Relaxed structures: I222 Ag2BaSnS4(001) on Fm-3m NaF(100)

2 cells of Ag2BaSnS4(001) on 9 of NaF(100), with [1-10] along [011]; the film is strained by −0.4% and −4.6% in the plane and +3.2% along its normal. The learned potential PET-MAD placed the film on the substrate, for up to three pairs of terminations. DFT then relaxed up to 6 Å on each side of the interface, with the rest of the substrate held and the rest of the film rigid, and the same atoms of each slab alone.

The interface (24 Ag, 12 Ba, 72 F, 72 Na, 48 S and 12 Sn atoms), relaxed in r2SCAN+rVV10:
240
Lattice="9.6432 0 0 0 9.6432 0 0 0 56" pbc="T T F"
Na 1.608 1.605 6.736
Na 4.822 1.605 6.736
Na 8.037 1.605 6.736
F 0.002 3.213 6.7
F 3.216 3.213 6.7
F 6.431 3.213 6.7
Na 1.608 4.819 6.736
Na 4.822 4.819 6.736
Na 8.037 4.819 6.736
F 0.002 6.427 6.7
F 3.216 6.427 6.7
F 6.431 6.427 6.7
Na 1.608 8.033 6.736
Na 4.822 8.033 6.736
Na 8.037 8.033 6.736
F 0.002 9.641 6.7
F 3.216 9.641 6.7
F 6.431 9.641 6.7
Na 0.006 0.003 9.011
Na 3.22 0.003 9.011
Na 6.435 0.003 9.011
F 1.615 1.611 9.017
F 4.829 1.611 9.017
F 8.044 1.611 9.017
Na 0.006 3.217 9.011
Na 3.22 3.217 9.011
Na 6.435 3.217 9.011
F 1.615 4.825 9.017
F 4.829 4.825 9.017
F 8.044 4.825 9.017
Na 0.006 6.432 9.011
Na 3.22 6.432 9.011
Na 6.435 6.432 9.011
F 1.615 8.04 9.017
F 4.829 8.04 9.017
F 8.044 8.04 9.017
F 0 0 11.305
F 3.214 0 11.305
F 6.429 0 11.305
Na 1.607 1.607 11.305
Na 4.822 1.607 11.305
Na 8.036 1.607 11.305
F 0 3.214 11.305
F 3.214 3.214 11.305
F 6.429 3.214 11.305
Na 1.607 4.822 11.305
Na 4.822 4.822 11.305
Na 8.036 4.822 11.305
F 0 6.429 11.305
F 3.214 6.429 11.305
F 6.429 6.429 11.305
Na 1.607 8.036 11.305
Na 4.822 8.036 11.305
Na 8.036 8.036 11.305
Na 0 0 13.578
Na 3.214 0 13.578
Na 6.429 0 13.578
F 1.607 1.607 13.578
F 4.822 1.607 13.578
F 8.036 1.607 13.578
Na 0 3.214 13.578
Na 3.214 3.214 13.578
Na 6.429 3.214 13.578
F 1.607 4.822 13.578
F 4.822 4.822 13.578
F 8.036 4.822 13.578
Na 0 6.429 13.578
Na 3.214 6.429 13.578
Na 6.429 6.429 13.578
F 1.607 8.036 13.578
F 4.822 8.036 13.578
F 8.036 8.036 13.578
F 0 0 15.851
F 3.214 0 15.851
F 6.429 0 15.851
Na 1.607 1.607 15.851
Na 4.822 1.607 15.851
Na 8.036 1.607 15.851
F 0 3.214 15.851
F 3.214 3.214 15.851
F 6.429 3.214 15.851
Na 1.607 4.822 15.851
Na 4.822 4.822 15.851
Na 8.036 4.822 15.851
F 0 6.429 15.851
F 3.214 6.429 15.851
F 6.429 6.429 15.851
Na 1.607 8.036 15.851
Na 4.822 8.036 15.851
Na 8.036 8.036 15.851
Na -0.001 0.003 18.148
Na 3.221 0.002 18.148
F 1.608 1.603 18.14
F 8.032 1.601 18.146
Na 3.218 3.206 18.136
Na 9.64 3.209 18.131
F 1.611 4.82 18.115
F 4.824 4.817 18.128
F 8.032 4.818 18.137
Na 3.22 6.433 18.132
Na 6.43 6.431 18.14
Na 9.637 6.429 18.127
F 1.608 8.04 18.129
F 4.824 8.039 18.148
F 8.035 8.043 18.139
Na 6.426 -0.001 18.157
F 4.827 1.606 18.153
Na 6.431 3.209 18.153
F 3.222 0.007 20.441
Na 1.608 1.607 20.439
F 3.214 3.199 20.415
F 9.64 3.204 20.394
Na 1.611 4.827 20.369
Na 4.82 4.815 20.4
Na 8.034 4.817 20.437
F 3.225 6.436 20.406
F 6.431 6.431 20.416
F 9.631 6.428 20.386
Na 1.607 8.031 20.402
Na 8.039 8.042 20.436
F 0.007 0.007 20.453
Na 4.831 1.612 20.476
Na 8.03 1.6 20.453
F 6.434 3.211 20.462
Na 4.822 8.033 20.466
F 6.421 9.639 20.471
Na 9.636 3.226 22.632
F 1.558 4.821 22.574
F 4.806 4.834 22.626
F 1.627 8.012 22.633
F 8.067 1.628 22.737
Na 3.224 3.275 22.699
Na 0.02 6.441 22.654
Na 3.192 6.395 22.719
Na 6.418 6.391 22.67
F 8.04 7.987 22.71
Na 3.198 9.623 22.701
Na 6.462 0.001 22.788
F 4.789 1.595 22.818
F 1.623 1.655 22.8
Na 6.416 3.226 22.814
F 8.075 4.828 22.772
F 4.813 8.025 22.848
Na 0.001 9.613 22.783
Ag 1.78 2.083 25.433
S 2.241 4.427 25.5
S 6.296 4.653 25.608
S 1.344 9.379 25.559
Ag 6.608 7.015 25.699
S 6.92 9.377 25.685
Sn 4.232 4.522 26.83
Sn 8.996 9.397 26.88
Ba 9.083 4.561 27.12
Ba 4.134 9.368 27.131
S 9.016 1.663 28.346
S 4.25 2.631 28.323
S 4.147 6.446 28.289
S 9.032 7.467 28.328
Ag 1.813 2.156 28.647
Ag 6.583 6.951 28.717
Ag 1.783 6.97 29.434
Ag 6.621 2.131 29.456
S 1.328 4.537 29.792
S 7.082 4.57 29.779
S 6.137 9.344 29.783
S 2.249 9.398 29.793
Ba 4.199 4.55 31.167
Sn 9.02 4.553 31.172
Sn 4.198 9.374 31.172
Ba 9.021 9.371 31.167
S 4.187 1.675 32.566
S 9.031 2.606 32.563
S 9.009 6.496 32.566
S 4.209 7.428 32.563
Ag 6.61 2.139 32.73
Ag 1.789 6.96 32.73
Ag 1.786 2.14 33.782
Ag 6.608 6.962 33.782
S 2.263 4.564 33.948
S 7.084 9.385 33.948
S 6.136 4.535 33.951
S 1.315 9.357 33.951
Ba 9.021 4.55 35.343
Sn 4.198 4.553 35.348
Ba 4.199 9.371 35.343
Sn 9.02 9.374 35.348
S 9.009 1.675 36.741
S 4.209 2.606 36.738
S 4.187 6.496 36.741
S 9.031 7.428 36.738
Ag 1.789 2.139 36.905
Ag 6.61 6.96 36.905
Ag 6.608 2.14 37.958
Ag 1.786 6.962 37.958
S 1.315 4.535 38.126
S 7.084 4.564 38.123
S 2.263 9.385 38.123
S 6.136 9.357 38.126
Ba 4.199 4.55 39.518
Sn 9.02 4.553 39.523
Sn 4.198 9.374 39.523
Ba 9.021 9.371 39.518
S 4.187 1.675 40.917
S 9.031 2.606 40.914
S 9.009 6.496 40.917
S 4.209 7.428 40.914
Ag 6.61 2.139 41.081
Ag 1.789 6.96 41.081
Ag 1.786 2.14 42.133
Ag 6.608 6.962 42.133
S 6.136 4.535 42.301
S 2.263 4.564 42.299
S 1.315 9.357 42.301
S 7.084 9.385 42.299
Ba 9.021 4.55 43.693
Sn 4.198 4.553 43.699
Ba 4.199 9.371 43.693
Sn 9.02 9.374 43.699
S 8.985 1.682 45.066
S 4.221 2.599 45.06
S 4.164 6.503 45.066
S 9.042 7.42 45.06
Ag 1.782 2.145 45.464
Ag 6.603 6.966 45.464
Ag 6.598 2.142 46.161
Ag 1.777 6.964 46.161
S 7.119 4.592 46.536
S 2.297 9.413 46.536
S 1.271 4.509 46.55
S 6.093 9.331 46.55
Ba 4.197 4.55 47.71
Ba 9.019 9.372 47.71
Sn 9.009 4.55 48.046
Sn 4.188 9.371 48.046
Ag 6.597 2.138 49.23
Ag 1.776 6.96 49.23
S 4.26 1.758 49.318
S 8.935 2.516 49.315
S 9.082 6.58 49.318
S 4.113 7.338 49.315

The strained slab of I222 Ag2BaSnS4(001) alone (24 Ag, 12 Ba, 48 S and 12 Sn atoms), relaxed in r2SCAN+rVV10:
96
Lattice="9.6432 0 0 0 9.6432 0 0 0 38.4" pbc="T T F"
S 2.167 4.485 7.313
S 6.229 4.636 7.322
S 6.989 9.307 7.313
S 1.408 9.458 7.322
Ag 1.786 2.15 7.407
Ag 6.608 6.972 7.407
Sn 4.195 4.556 8.589
Sn 9.017 9.378 8.589
Ba 9.018 4.546 8.927
Ba 4.197 9.368 8.927
S 8.976 1.627 10.098
S 4.235 2.651 10.082
S 4.154 6.449 10.098
S 9.057 7.472 10.082
Ag 1.785 2.142 10.482
Ag 6.607 6.964 10.482
Ag 6.596 2.143 11.16
Ag 1.774 6.965 11.16
S 1.326 4.523 11.574
S 7.067 4.577 11.573
S 6.148 9.345 11.574
S 2.245 9.399 11.573
Ba 4.197 4.545 12.936
Sn 9.017 4.548 12.941
Sn 4.196 9.37 12.941
Ba 9.019 9.367 12.936
S 4.185 1.67 14.335
S 9.028 2.602 14.332
S 9.007 6.492 14.335
S 4.207 7.423 14.332
Ag 6.608 2.134 14.499
Ag 1.786 6.956 14.499
Ag 1.784 2.136 15.551
Ag 6.605 6.957 15.551
S 6.134 4.531 15.72
S 2.26 4.559 15.717
S 1.312 9.352 15.72
S 7.082 9.38 15.717
Sn 4.196 4.548 17.117
Ba 9.019 4.545 17.112
Ba 4.197 9.367 17.112
Sn 9.017 9.37 17.117
S 9.007 1.67 18.51
S 4.207 2.602 18.507
S 4.185 6.492 18.51
S 9.028 7.423 18.507
Ag 1.786 2.134 18.674
Ag 6.608 6.956 18.674
Ag 6.605 2.136 19.727
Ag 1.784 6.957 19.727
S 1.312 4.531 19.895
S 7.082 4.559 19.892
S 2.26 9.38 19.892
S 6.134 9.352 19.895
Ba 4.197 4.545 21.287
Sn 9.017 4.548 21.292
Sn 4.196 9.37 21.292
Ba 9.019 9.367 21.287
S 4.185 1.67 22.686
S 9.028 2.602 22.683
S 9.007 6.492 22.686
S 4.207 7.423 22.683
Ag 6.608 2.134 22.85
Ag 1.786 6.956 22.85
Ag 1.784 2.136 23.902
Ag 6.605 6.957 23.902
S 6.134 4.531 24.07
S 2.26 4.559 24.068
S 1.312 9.352 24.07
S 7.082 9.38 24.068
Sn 4.196 4.548 25.468
Ba 9.019 4.545 25.463
Ba 4.197 9.367 25.463
Sn 9.017 9.37 25.468
S 8.983 1.677 26.835
S 4.218 2.594 26.829
S 4.161 6.499 26.835
S 9.04 7.416 26.829
Ag 1.779 2.14 27.233
Ag 6.601 6.962 27.233
Ag 6.596 2.138 27.93
Ag 1.774 6.959 27.93
S 1.269 4.505 28.319
S 7.116 4.587 28.305
S 6.09 9.326 28.319
S 2.295 9.409 28.305
Ba 4.195 4.545 29.479
Ba 9.016 9.367 29.479
Sn 9.007 4.545 29.815
Sn 4.185 9.367 29.815
Ag 6.595 2.134 30.999
Ag 1.773 6.955 30.999
S 4.258 1.754 31.087
S 8.932 2.512 31.084
S 9.079 6.575 31.087
S 4.111 7.333 31.084
